Relaxed structures: Sn(100) on Mo2N(101) (anti-anatase structure)

The metal film is strained to fit the substrate, and the learned potential PET-MAD placed it. DFT then relaxed the substrate's upper half and the film's two nearest planes, with the rest of the film rigid.

The substrate's slab alone (48 Mo and 24 N atoms), relaxed in r2SCAN+rVV10:
72
Lattice="-3.6351 -7.6785 0 8.1097 -3.8392 0 0 0 32.1414" pbc="T T F"
N 4.987 -9.421 5.5
N 1.841 -5.582 5.5
N 6.805 -5.582 5.5
N 3.659 -1.743 5.5
Mo 0.931 -7.499 5.693
Mo 5.895 -7.499 5.693
Mo 2.749 -3.659 5.693
Mo 7.712 -3.659 5.693
N -0.752 -6.705 6.407
N 4.211 -6.705 6.407
N 1.065 -2.866 6.407
N 6.029 -2.866 6.407
Mo 3.347 -8.648 6.519
Mo 0.201 -4.809 6.519
Mo 5.165 -4.809 6.519
Mo 2.019 -0.969 6.519
Mo -2.34 -5.95 7.386
Mo 2.624 -5.95 7.386
Mo -0.522 -2.111 7.386
Mo 4.441 -2.111 7.386
Mo 0.314 -7.211 8.244
Mo 5.278 -7.211 8.244
Mo 2.132 -3.372 8.244
Mo 7.096 -3.372 8.244
Mo 2.838 -8.403 9.161
N -1.331 -6.433 9.241
N 3.633 -6.433 9.241
Mo -0.308 -4.564 9.161
Mo 4.655 -4.564 9.161
N 0.487 -2.593 9.241
N 5.451 -2.593 9.241
Mo 1.509 -0.725 9.161
Mo 5.12 -9.474 10.222
N 1.153 -7.596 10.17
N 6.117 -7.596 10.17
Mo 1.974 -5.634 10.222
Mo 6.938 -5.634 10.222
N 2.971 -3.756 10.17
N 7.934 -3.756 10.17
Mo 3.792 -1.795 10.222
Mo 2.648 -10.626 11.174
Mo -0.516 -6.788 11.165
Mo 4.456 -6.768 11.156
Mo 1.279 -2.973 11.178
Mo 2.206 -8.107 11.956
Mo -0.983 -4.252 11.959
Mo 4.034 -4.265 11.964
Mo 0.876 -0.417 12.009
Mo -0.505 -9.159 12.911
N 5.469 -7.351 12.922
N 0.487 -7.321 12.886
Mo 1.336 -5.328 12.924
N 2.286 -3.479 12.924
Mo 4.534 -9.181 13.024
Mo 6.376 -5.376 13.009
N 7.326 -3.531 12.975
Mo 3.848 -6.61 13.924
Mo -1.033 -6.408 13.942
Mo 5.721 -2.797 13.978
Mo 0.822 -2.71 14.167
Mo 3.438 -3.897 14.545
Mo 1.522 -7.774 14.572
Mo -1.696 -3.896 14.646
Mo -3.273 -7.665 14.688
N 0.194 -4.694 14.8
Mo 3.814 -9.163 15.45
Mo 5.686 -5.412 15.424
Mo 3.197 -1.651 15.517
Mo 1.718 -5.65 15.643
N 1.219 -1.468 15.667
N 1.767 -9.347 15.765
N 3.713 -5.474 15.808

The strained film alone (32 Sn atoms), relaxed in r2SCAN+rVV10:
32
Lattice="-3.6351 -7.6785 0 8.1097 -3.8392 0 0 0 32.1414" pbc="T T F"
Sn -0.65 -8.399 17.926
Sn 5.242 -6.462 17.939
Sn 1.223 -4.522 17.907
Sn 0.038 -1.655 17.928
Sn 3.479 -10.255 17.98
Sn 2.301 -7.435 17.957
Sn -1.716 -5.494 17.957
Sn 4.168 -3.553 17.952
Sn 0.763 -7.912 20.637
Sn 3.715 -6.971 20.627
Sn 6.646 -5.978 20.642
Sn 1.48 -1.216 20.644
Sn 5.025 -9.79 20.689
Sn -0.15 -4.964 20.664
Sn 2.778 -4.035 20.658
Sn 5.702 -3.04 20.688
Sn 3.203 -10.38 23.544
Sn -0.117 -8.22 23.544
Sn 2.819 -7.26 23.544
Sn 5.755 -6.301 23.544
Sn -1.97 -5.581 23.544
Sn 0.966 -4.621 23.544
Sn 3.902 -3.661 23.544
Sn 0.582 -1.502 23.544
Sn 0.617 -7.98 26.478
Sn 3.553 -7.021 26.478
Sn 6.489 -6.061 26.478
Sn -2.704 -5.821 26.478
Sn 0.232 -4.861 26.478
Sn 3.168 -3.901 26.478
Sn 6.105 -2.941 26.478
Sn 1.316 -1.262 26.478

The substrate's slab alone (48 Mo and 24 N atoms), relaxed in r2SCAN+rVV10:
72
Lattice="-3.6351 -7.6785 0 8.1097 -3.8392 0 0 0 32.1414" pbc="T T F"
N 4.987 -9.421 5.5
N 1.841 -5.582 5.5
N 6.805 -5.582 5.5
N 3.659 -1.743 5.5
Mo 0.931 -7.499 5.693
Mo 5.895 -7.499 5.693
Mo 2.749 -3.659 5.693
Mo 7.712 -3.659 5.693
N -0.752 -6.705 6.407
N 4.211 -6.705 6.407
N 1.065 -2.866 6.407
N 6.029 -2.866 6.407
Mo 3.347 -8.648 6.519
Mo 0.201 -4.809 6.519
Mo 5.165 -4.809 6.519
Mo 2.019 -0.969 6.519
Mo -2.34 -5.95 7.386
Mo 2.624 -5.95 7.386
Mo -0.522 -2.111 7.386
Mo 4.441 -2.111 7.386
Mo 0.314 -7.211 8.244
Mo 5.278 -7.211 8.244
Mo 2.132 -3.372 8.244
Mo 7.096 -3.372 8.244
Mo 2.838 -8.403 9.161
N -1.331 -6.433 9.241
N 3.633 -6.433 9.241
Mo -0.308 -4.564 9.161
Mo 4.655 -4.564 9.161
N 0.487 -2.593 9.241
N 5.451 -2.593 9.241
Mo 1.509 -0.725 9.161
Mo 5.12 -9.474 10.222
N 1.153 -7.596 10.17
N 6.117 -7.596 10.17
Mo 1.974 -5.634 10.222
Mo 6.938 -5.634 10.222
N 2.971 -3.756 10.17
N 7.934 -3.756 10.17
Mo 3.792 -1.795 10.222
Mo 2.629 -10.613 11.166
Mo -0.517 -6.774 11.166
Mo 4.447 -6.774 11.166
Mo 1.301 -2.934 11.166
Mo -2.754 -8.091 11.987
Mo 2.21 -8.091 11.987
Mo -0.936 -4.252 11.987
Mo 4.027 -4.252 11.987
Mo -0.43 -9.193 12.933
Mo 4.534 -9.193 12.933
N 0.499 -7.336 12.924
N 5.463 -7.336 12.924
Mo 1.388 -5.354 12.933
Mo 6.351 -5.354 12.933
N 2.317 -3.497 12.924
N 7.28 -3.497 12.924
Mo -1.033 -6.592 14.031
Mo 3.93 -6.592 14.031
Mo 0.784 -2.752 14.031
Mo 5.748 -2.752 14.031
Mo -3.404 -7.725 14.634
Mo 1.56 -7.725 14.634
Mo -1.586 -3.886 14.634
Mo 3.377 -3.886 14.634
Mo 4.132 -9.127 15.43
Mo 0.986 -5.288 15.43
Mo 5.949 -5.288 15.43
Mo 2.803 -1.449 15.43
N 2.22 -9.211 15.699
N -0.926 -5.371 15.699
N 4.037 -5.371 15.699
N 0.891 -1.532 15.699

The strained film alone (32 Sn atoms), relaxed in r2SCAN+rVV10:
32
Lattice="-3.6351 -7.6785 0 8.1097 -3.8392 0 0 0 32.1414" pbc="T T F"
Sn 1.664 -8.13 17.955
Sn 4.6 -7.17 17.955
Sn -2.348 -6.188 17.957
Sn 0.588 -5.228 17.957
Sn 3.524 -4.268 17.957
Sn 6.46 -3.308 17.957
Sn -0.573 -2.371 17.955
Sn 2.363 -1.411 17.955
Sn 4.392 -10.479 20.684
Sn 0.086 -8.64 20.683
Sn 3.022 -7.681 20.683
Sn 5.958 -6.721 20.683
Sn -0.782 -5.68 20.684
Sn 2.155 -4.72 20.684
Sn 5.091 -3.761 20.684
Sn 0.785 -1.922 20.683
Sn -0.887 -8.961 23.589
Sn 2.049 -8.001 23.589
Sn 4.985 -7.041 23.589
Sn -2.74 -6.321 23.589
Sn 0.196 -5.362 23.589
Sn 3.132 -4.402 23.589
Sn 6.069 -3.442 23.589
Sn -0.188 -2.242 23.589
Sn 4.636 -10.401 26.523
Sn -0.153 -8.721 26.523
Sn 2.783 -7.761 26.523
Sn 5.719 -6.801 26.523
Sn -0.538 -5.602 26.523
Sn 2.399 -4.642 26.523
Sn 5.335 -3.682 26.523
Sn 0.546 -2.002 26.523
